Relaxed structures: Pnma Ca2Ge(100) on Pnnm OsSb2(110)

2 cells of Ca2Ge(100) on 3 of OsSb2(110), with [001] along [1-10]; the film is strained by +0.3% and −0.4% in the plane and +0.1% along its normal. The learned potential PET-MAD placed the film on the substrate, for up to three pairs of terminations. DFT then relaxed up to 6 Å on each side of the interface, with the rest of the substrate held and the rest of the film rigid, and the same atoms of each slab alone.

The interface (48 Ca, 24 Ge, 30 Os and 60 Sb atoms), relaxed in r2SCAN+rVV10:
162
Lattice="0 8.9629 0 -9.6767 0 0 0 0 57.6" pbc="T T F"
Sb -6.454 3.891 6.72
Sb -3.228 3.891 6.72
Sb -0.003 3.891 6.72
Sb -8.066 8.832 7.669
Sb -4.84 8.832 7.669
Sb -1.615 8.832 7.669
Os -8.068 2.426 8.355
Os -4.843 2.426 8.355
Os -1.617 2.426 8.355
Os -6.454 6.877 8.451
Os -3.228 6.877 8.451
Os -0.002 6.877 8.451
Sb -8.064 4.96 9.271
Sb -4.838 4.96 9.271
Sb -1.613 4.96 9.271
Sb -6.451 1.857 10.407
Sb -3.226 1.857 10.407
Sb 0 1.857 10.407
Sb -6.452 7.958 10.819
Sb -3.227 7.958 10.819
Sb -0.001 7.958 10.819
Sb -8.064 4.855 12.091
Sb -4.838 4.855 12.091
Sb -1.613 4.855 12.091
Os -6.451 2.887 12.879
Os -3.226 2.887 12.879
Os 0 2.887 12.879
Os -8.064 7.368 12.879
Os -4.838 7.368 12.879
Os -1.613 7.368 12.879
Sb -8.064 0.919 13.668
Sb -4.838 0.919 13.668
Sb -1.613 0.919 13.668
Sb -6.451 6.819 14.927
Sb -3.226 6.819 14.927
Sb 0 6.819 14.927
Sb -6.451 3.968 15.282
Sb -3.226 3.968 15.282
Sb 0 3.968 15.282
Sb -8.064 0.905 16.541
Sb -4.838 0.905 16.541
Sb -1.613 0.905 16.541
Os -8.064 3.418 17.329
Os -4.838 3.418 17.329
Os -1.613 3.418 17.329
Os -6.451 7.9 17.329
Os -3.226 7.9 17.329
Os 0 7.9 17.329
Sb -8.064 5.932 18.118
Sb -4.838 5.932 18.118
Sb -1.613 5.932 18.118
Sb -6.451 2.869 19.376
Sb -3.226 2.869 19.376
Sb 0 2.869 19.376
Sb -6.451 0.018 19.732
Sb -3.226 0.018 19.732
Sb 0 0.018 19.732
Sb -8.064 5.918 20.99
Sb -4.838 5.918 20.99
Sb -1.613 5.918 20.99
Os -6.451 3.95 21.779
Os -3.226 3.95 21.779
Os 0 3.95 21.779
Os -8.064 8.431 21.779
Os -4.838 8.431 21.779
Os -1.613 8.431 21.779
Sb -8.064 1.982 22.567
Sb -4.838 1.982 22.567
Sb -1.613 1.982 22.567
Sb -6.446 7.826 23.81
Sb -3.23 7.829 23.812
Sb 0.001 7.806 23.776
Sb -9.675 4.956 24.23
Sb -6.442 4.976 24.267
Sb -3.231 4.978 24.268
Sb -8.088 1.945 25.418
Sb -1.583 1.947 25.415
Sb -4.839 2.003 25.368
Os -6.391 0.023 26.093
Os -3.281 0.031 26.094
Os -0.001 8.916 26.068
Os -8.067 4.448 26.294
Os -1.605 4.449 26.294
Os -4.836 4.486 26.374
Sb -8.069 7.022 26.889
Sb -1.602 7.024 26.893
Sb -4.833 7.108 27.264
Sb -6.476 3.14 28.061
Sb -3.194 3.127 28.05
Sb -9.674 3.59 28.411
Ca -7.783 0.401 28.852
Ca -1.951 0.37 28.885
Ca -7.405 5.918 29.566
Ca -2.254 5.893 29.566
Ge -4.824 7.643 30.143
Ge 0.001 7.801 30.715
Ge -7.155 3.299 30.768
Ge -2.532 3.273 30.762
Ca -4.852 1.561 30.968
Ca 0 1.818 31.268
Ca -4.836 5.131 32.121
Ca -9.67 5.247 32.272
Ca -7.272 8.341 32.519
Ca -2.407 8.341 32.517
Ca -7.207 2.944 33.633
Ca -2.468 2.944 33.629
Ge -4.838 1.269 34.181
Ge 0.001 1.377 34.303
Ge -7.257 5.822 34.328
Ge -2.419 5.822 34.328
Ca -4.838 7.425 35.027
Ca 0.001 7.425 35.027
Ca -4.838 3.856 36.063
Ca 0.001 3.856 36.063
Ca -7.257 0.657 36.343
Ca -2.419 0.657 36.343
Ca -7.257 6.051 37.38
Ca -2.419 6.051 37.38
Ge -7.257 3.173 38.139
Ge -2.419 3.173 38.139
Ge -4.838 7.655 38.079
Ge 0.001 7.655 38.079
Ca -4.838 1.57 38.838
Ca 0.001 1.57 38.838
Ca -4.838 5.139 39.874
Ca 0.001 5.139 39.874
Ca -7.257 8.338 40.154
Ca -2.419 8.338 40.154
Ca -7.257 2.943 41.191
Ca -2.419 2.943 41.191
Ge -4.838 1.34 41.89
Ge 0.001 1.34 41.89
Ge -7.257 5.822 41.95
Ge -2.419 5.822 41.95
Ca -4.838 7.425 42.649
Ca 0.001 7.425 42.649
Ca -4.838 3.856 43.685
Ca 0.001 3.856 43.685
Ca -7.257 0.657 43.965
Ca -2.419 0.657 43.965
Ca -7.257 6.051 45.002
Ca -2.419 6.051 45.002
Ge -4.838 7.655 45.701
Ge 0.001 7.655 45.701
Ge -7.257 3.173 45.761
Ge -2.419 3.173 45.761
Ca -4.838 1.567 46.409
Ca 0 1.567 46.409
Ca -9.674 5.12 47.499
Ca -4.836 5.12 47.499
Ca -7.254 8.332 47.865
Ca -2.415 8.332 47.865
Ca -7.256 2.78 48.754
Ca -2.418 2.78 48.754
Ge -4.838 1.309 49.372
Ge 0 1.309 49.372
Ge -7.26 5.691 49.855
Ge -2.421 5.691 49.855
Ca -4.842 7.597 50.472
Ca -0.004 7.597 50.472
Ca -4.839 3.939 50.947
Ca -0.001 3.939 50.947

The strained slab of Pnma Ca2Ge(100) alone (48 Ca and 24 Ge atoms), relaxed in r2SCAN+rVV10:
72
Lattice="0 8.9629 0 -9.6767 0 0 0 0 35.84" pbc="T T F"
Ca -7.251 0.558 6.983
Ca -2.412 0.556 6.983
Ca -7.251 5.87 7.426
Ca -2.414 5.871 7.435
Ge -9.669 7.785 8.101
Ge -4.833 7.785 8.101
Ge -7.25 3.2 8.556
Ge -2.412 3.197 8.554
Ca -9.669 1.734 9.165
Ca -4.831 1.734 9.165
Ca -9.664 5.176 10.039
Ca -4.835 5.177 10.041
Ca -7.25 8.362 10.438
Ca -2.41 8.364 10.44
Ca -7.25 2.969 11.516
Ca -2.411 2.971 11.513
Ge -9.669 1.331 12.204
Ge -4.83 1.332 12.204
Ge -7.249 5.84 12.224
Ge -2.411 5.84 12.224
Ca -9.668 7.442 12.923
Ca -4.83 7.442 12.923
Ca -9.668 3.874 13.959
Ca -4.83 3.874 13.959
Ca -7.249 0.675 14.239
Ca -2.411 0.675 14.239
Ca -7.249 6.069 15.275
Ca -2.411 6.069 15.275
Ge -7.249 3.191 16.035
Ge -2.411 3.191 16.035
Ge -9.668 7.672 15.974
Ge -4.83 7.672 15.974
Ca -9.668 1.588 16.734
Ca -4.83 1.588 16.734
Ca -9.668 5.156 17.77
Ca -4.83 5.156 17.77
Ca -7.249 8.355 18.05
Ca -2.411 8.355 18.05
Ca -7.249 2.961 19.087
Ca -2.411 2.961 19.087
Ge -9.668 1.358 19.786
Ge -4.83 1.358 19.786
Ge -7.249 5.84 19.846
Ge -2.411 5.84 19.846
Ca -9.668 7.442 20.545
Ca -4.83 7.442 20.545
Ca -9.668 3.874 21.581
Ca -4.83 3.874 21.581
Ca -7.249 0.675 21.861
Ca -2.411 0.675 21.861
Ca -7.249 6.069 22.898
Ca -2.411 6.069 22.898
Ge -9.668 7.672 23.596
Ge -4.83 7.672 23.596
Ge -7.249 3.191 23.657
Ge -2.411 3.191 23.657
Ca -9.669 1.585 24.305
Ca -4.831 1.585 24.305
Ca -9.666 5.138 25.395
Ca -4.828 5.138 25.395
Ca -7.246 8.35 25.761
Ca -2.408 8.35 25.761
Ca -7.248 2.798 26.65
Ca -2.41 2.798 26.65
Ge -9.669 1.327 27.268
Ge -4.83 1.327 27.268
Ge -7.252 5.708 27.75
Ge -2.413 5.708 27.75
Ca -9.673 7.614 28.367
Ca -4.835 7.614 28.367
Ca -9.67 3.956 28.843
Ca -4.832 3.956 28.843
